Relaxed surfaces of Ta4N5 (I4/m)

Miller indices refer to the conventional cell with roughly a = 6.8 Å, c = 4.3 Å. A slab's termination, or an adsorbate's site, needn't be the most stable one. Unless it was free, the lattice is the bulk crystal's, which may come from another functional.

A (001) slab with H added as an adsorbate (1 H, 20 N and 16 Ta atoms), relaxed in r2SCAN with the first 18 atoms held:
37
Lattice="6.8619 0 0 0 6.8619 0 0 0 21.3007" pbc="T T F"
N 3.431 3.431 6.01
N 4.69 0.673 6.095
N 0.673 2.172 6.095
N 6.189 4.69 6.095
N 2.172 6.189 6.095
Ta 2.576 1.373 6.311
Ta 5.489 2.576 6.311
Ta 1.373 4.286 6.311
Ta 4.286 5.489 6.311
N 0 0 8.349
Ta 4.933 0.688 8.267
N 2.802 1.31 8.339
Ta 0.688 1.929 8.267
N 5.552 2.802 8.339
N 1.31 4.06 8.339
Ta 6.174 4.933 8.267
N 4.06 5.552 8.339
Ta 1.929 6.174 8.267
Ta 2.688 1.504 10.437
N 4.71 0.616 10.478
N 0.638 2.086 10.451
Ta 5.418 2.712 10.534
N 3.447 3.398 10.452
Ta 1.5 4.1 10.547
N 6.228 4.724 10.459
Ta 4.101 5.327 10.538
N 2.106 6.218 10.458
Ta 4.89 0.809 12.481
Ta 5.988 4.809 12.491
Ta 2.059 6.03 12.477
N 2.729 1.237 12.584
Ta 0.89 2.189 12.696
N 5.628 2.724 12.689
N 1.263 4.158 12.745
N 4.087 5.593 12.692
N 6.777 6.789 12.736
H 0.862 2.049 14.487

A (001) slab with H added as an adsorbate (1 H, 20 N and 16 Ta atoms), relaxed in r2SCAN with the first 18 atoms held:
37
Lattice="6.8619 0 0 0 6.8619 0 0 0 21.3007" pbc="T T F"
N 3.431 3.431 6.01
N 4.69 0.673 6.095
N 0.673 2.172 6.095
N 6.189 4.69 6.095
N 2.172 6.189 6.095
Ta 2.576 1.373 6.311
Ta 5.489 2.576 6.311
Ta 1.373 4.286 6.311
Ta 4.286 5.489 6.311
N 0 0 8.349
Ta 4.933 0.688 8.267
N 2.802 1.31 8.339
Ta 0.688 1.929 8.267
N 5.552 2.802 8.339
N 1.31 4.06 8.339
Ta 6.174 4.933 8.267
N 4.06 5.552 8.339
Ta 1.929 6.174 8.267
N 3.431 3.431 10.419
N 4.754 0.627 10.462
Ta 2.742 1.494 10.528
N 0.627 2.108 10.461
Ta 5.368 2.742 10.528
Ta 1.493 4.12 10.528
N 6.234 4.754 10.462
Ta 4.12 5.368 10.528
N 2.108 6.234 10.462
Ta 4.709 0.884 12.491
Ta 0.884 2.155 12.491
Ta 5.979 4.709 12.491
Ta 2.154 5.979 12.491
N 2.719 1.254 12.735
N 5.608 2.719 12.735
N 1.255 4.144 12.736
N 4.143 5.608 12.735
N 6.861 0 12.975
H 0 0 14.002

A (001) slab with S added as an adsorbate (20 N, 1 S and 16 Ta atoms), relaxed in r2SCAN with the first 18 atoms held:
37
Lattice="6.8619 0 0 0 6.8619 0 0 0 21.3007" pbc="T T F"
N 3.431 3.431 6.01
N 4.69 0.673 6.095
N 0.673 2.172 6.095
N 6.189 4.69 6.095
N 2.172 6.189 6.095
Ta 2.576 1.373 6.311
Ta 5.489 2.576 6.311
Ta 1.373 4.286 6.311
Ta 4.286 5.489 6.311
N 0 0 8.349
Ta 4.933 0.688 8.267
N 2.802 1.31 8.339
Ta 0.688 1.929 8.267
N 5.552 2.802 8.339
N 1.31 4.06 8.339
Ta 6.174 4.933 8.267
N 4.06 5.552 8.339
Ta 1.929 6.174 8.267
N 4.764 0.653 10.44
Ta 1.518 4.219 10.43
Ta 4.119 5.39 10.418
Ta 2.748 1.45 10.522
N 0.637 2.169 10.507
N 3.397 3.446 10.46
N 6.218 4.799 10.484
N 2.147 6.223 10.467
Ta 5.326 2.772 10.558
Ta 4.786 0.863 12.479
Ta 0.765 1.948 12.485
N 1.255 4.16 12.523
Ta 6.108 4.819 12.48
N 4.168 5.639 12.539
N 2.729 1.259 12.649
N 5.618 2.8 12.715
N 6.859 0.054 12.763
Ta 2.106 6.078 13.051
S 2.172 5.955 15.219

A (001) slab (20 N and 16 Ta atoms), relaxed in r2SCAN with the first 18 atoms held:
36
Lattice="6.8619 0 0 0 6.8619 0 0 0 21.3007" pbc="T T F"
N 3.431 3.431 6.01
N 4.69 0.673 6.095
N 0.673 2.172 6.095
N 6.189 4.69 6.095
N 2.172 6.189 6.095
Ta 2.576 1.373 6.311
Ta 5.489 2.576 6.311
Ta 1.373 4.286 6.311
Ta 4.286 5.489 6.311
N 0 0 8.349
Ta 4.933 0.688 8.267
N 2.802 1.31 8.339
Ta 0.688 1.929 8.267
N 5.552 2.802 8.339
N 1.31 4.06 8.339
Ta 6.174 4.933 8.267
N 4.06 5.552 8.339
Ta 1.929 6.174 8.267
N 4.739 0.631 10.461
Ta 2.742 1.503 10.535
N 0.629 2.122 10.46
Ta 5.359 2.742 10.536
N 3.432 3.432 10.452
Ta 1.502 4.12 10.535
N 6.233 4.739 10.462
Ta 4.122 5.361 10.536
N 2.121 6.232 10.461
Ta 4.801 0.861 12.489
Ta 0.86 2.062 12.489
Ta 6.002 4.805 12.491
Ta 2.057 6.004 12.489
N 2.757 1.259 12.708
N 5.605 2.758 12.709
N 1.258 4.106 12.706
N 4.103 5.606 12.71
N 0 6.859 12.787
